Relaxed crystal structures

ReTe2 (F-43m), relaxed in r2SCAN+rVV10:
{"group": "F-43m", "cell": {"a": 10.582}, "sites": [["Re", "16e", 0.6015, 0.6015, 0.6015], ["Te", "16e", 0.362, 0.362, 0.362], ["Te", "16e", 0.8669, 0.8669, 0.8669]]}

IrReAs2Te2 (P21), relaxed in r2SCAN+rVV10:
{"group": "P2_1", "cell": {"a": 6.394, "b": 6.341, "c": 6.514, "beta": 113.02}, "sites": [["Re", "2a", 0.2608, 0, 0.0394], ["Ir", "2a", 0.7392, 0.0209, 0.4643], ["Te", "2a", 0.3461, 0.3789, 0.9443], ["Te", "2a", 0.6689, 0.6372, 0.5679], ["As", "2a", 0.14, 0.6478, 0.134], ["As", "2a", 0.8616, 0.3754, 0.3605]]}

IrReAs2Te2 (P-1), relaxed in r2SCAN+rVV10:
{"group": "P-1", "cell": {"a": 6.499, "b": 6.343, "c": 6.412, "alpha": 89.63, "beta": 113.52, "gamma": 90.59}, "sites": [["Re", "2i", 0.2842, -0.0084, 0.2786], ["Ir", "2i", 0.2003, 0.51, 0.7316], ["Te", "2i", 0.3687, 0.374, 0.1643], ["Te", "2i", 0.3158, 0.1256, 0.6707], ["As", "2i", 0.1682, 0.6498, 0.3555], ["As", "2i", 0.1147, 0.8653, 0.8668]]}

RhReAs2Te2 (P21), relaxed in r2SCAN:
{"group": "P2_1", "cell": {"a": 6.453, "b": 6.366, "c": 6.512, "beta": 113.22}, "sites": [["Re", "2a", 0.2823, 0, 0.0418], ["Rh", "2a", 0.7136, -0.0173, 0.4569], ["As", "2a", 0.3684, 0.3436, 0.933], ["As", "2a", 0.6577, 0.6337, 0.5929], ["Te", "2a", 0.1586, 0.6164, 0.1179], ["Te", "2a", 0.8488, 0.3679, 0.3863]]}

RhReAs2Te2 (P21), relaxed in r2SCAN+rVV10:
{"group": "P2_1", "cell": {"a": 6.428, "b": 6.348, "c": 6.49, "beta": 113.33}, "sites": [["Re", "2a", 0.282, 0, 0.042], ["Rh", "2a", 0.7136, -0.0168, 0.4564], ["As", "2a", 0.3675, 0.3441, 0.9333], ["As", "2a", 0.6582, 0.6341, 0.5921], ["Te", "2a", 0.1589, 0.6168, 0.1181], ["Te", "2a", 0.8487, 0.3678, 0.3861]]}

RhReSb2Te2 (P21), relaxed in r2SCAN:
{"group": "P2_1", "cell": {"a": 6.713, "b": 6.622, "c": 6.81, "beta": 114.09}, "sites": [["Re", "2a", 0.2667, 0, 0.0359], ["Rh", "2a", 0.7245, 0.0007, 0.4608], ["Sb", "2a", 0.3619, 0.3512, 0.9288], ["Sb", "2a", 0.6609, 0.6456, 0.5901], ["Te", "2a", 0.1548, 0.63, 0.1235], ["Te", "2a", 0.8548, 0.3713, 0.3769]]}

RhReAs2Te2 (P-1), relaxed in r2SCAN+rVV10:
{"group": "P-1", "cell": {"a": 6.435, "b": 6.341, "c": 6.478, "alpha": 89.64, "beta": 113.61, "gamma": 90.4}, "sites": [["Re", "2i", 0.2922, 0.0089, 0.2952], ["Rh", "2i", 0.2754, 0.4911, 0.7912], ["As", "2i", 0.357, 0.3503, 0.1691], ["As", "2i", 0.3453, 0.1395, 0.6682], ["Te", "2i", 0.1616, 0.6269, 0.363], ["Te", "2i", 0.1493, 0.8771, 0.8639]]}

RhReAs2Te2 (P21), relaxed in r2SCAN+rVV10:
{"group": "P2_1", "cell": {"a": 6.441, "b": 6.352, "c": 12.948, "beta": 113.5}, "sites": [["Re", "2a", 0.2852, 0.008, 0.024], ["Re", "2a", 0.7032, -0.0078, 0.2296], ["Rh", "2a", 0.279, 0.0099, 0.5159], ["Rh", "2a", 0.7329, -0.0077, 0.7292], ["As", "2a", 0.3516, 0.3632, 0.4569], ["As", "2a", 0.3541, 0.3545, 0.9588], ["As", "2a", 0.6361, 0.6487, 0.2886], ["As", "2a", 0.6595, 0.6461, 0.7921], ["Te", "2a", 0.1513, 0.6294, 0.0537], ["Te", "2a", 0.1597, 0.6258, 0.5574], ["Te", "2a", 0.8315, 0.3763, 0.1904], ["Te", "2a", 0.8576, 0.3786, 0.6968]]}

RhReAs2Te2 (Pc), relaxed in r2SCAN+rVV10:
{"group": "Pc", "cell": {"a": 6.44, "b": 6.347, "c": 6.475, "beta": 113.3}, "sites": [["Re", "2a", 0.283, 0.7571, 0.293], ["Rh", "2a", 0.7161, 0.7389, 0.7039], ["As", "2a", 0.3389, 0.1008, 0.1565], ["As", "2a", 0.6368, 0.3903, 0.8203], ["Te", "2a", 0.1539, 0.3757, 0.3629], ["Te", "2a", 0.8436, 0.1259, 0.6282]]}

RhReAs2Te2 (P21212), relaxed in r2SCAN+rVV10:
{"group": "P2_12_12", "cell": {"a": 5.379, "b": 6.357, "c": 7.07}, "sites": [["Rh", "2a", 0, 0, 0.9171], ["Re", "2a", 0, 0, 0.3394], ["As", "4c", 0.175, 0.3697, 0.8741], ["Te", "4c", 0.218, 0.3661, 0.3623]]}
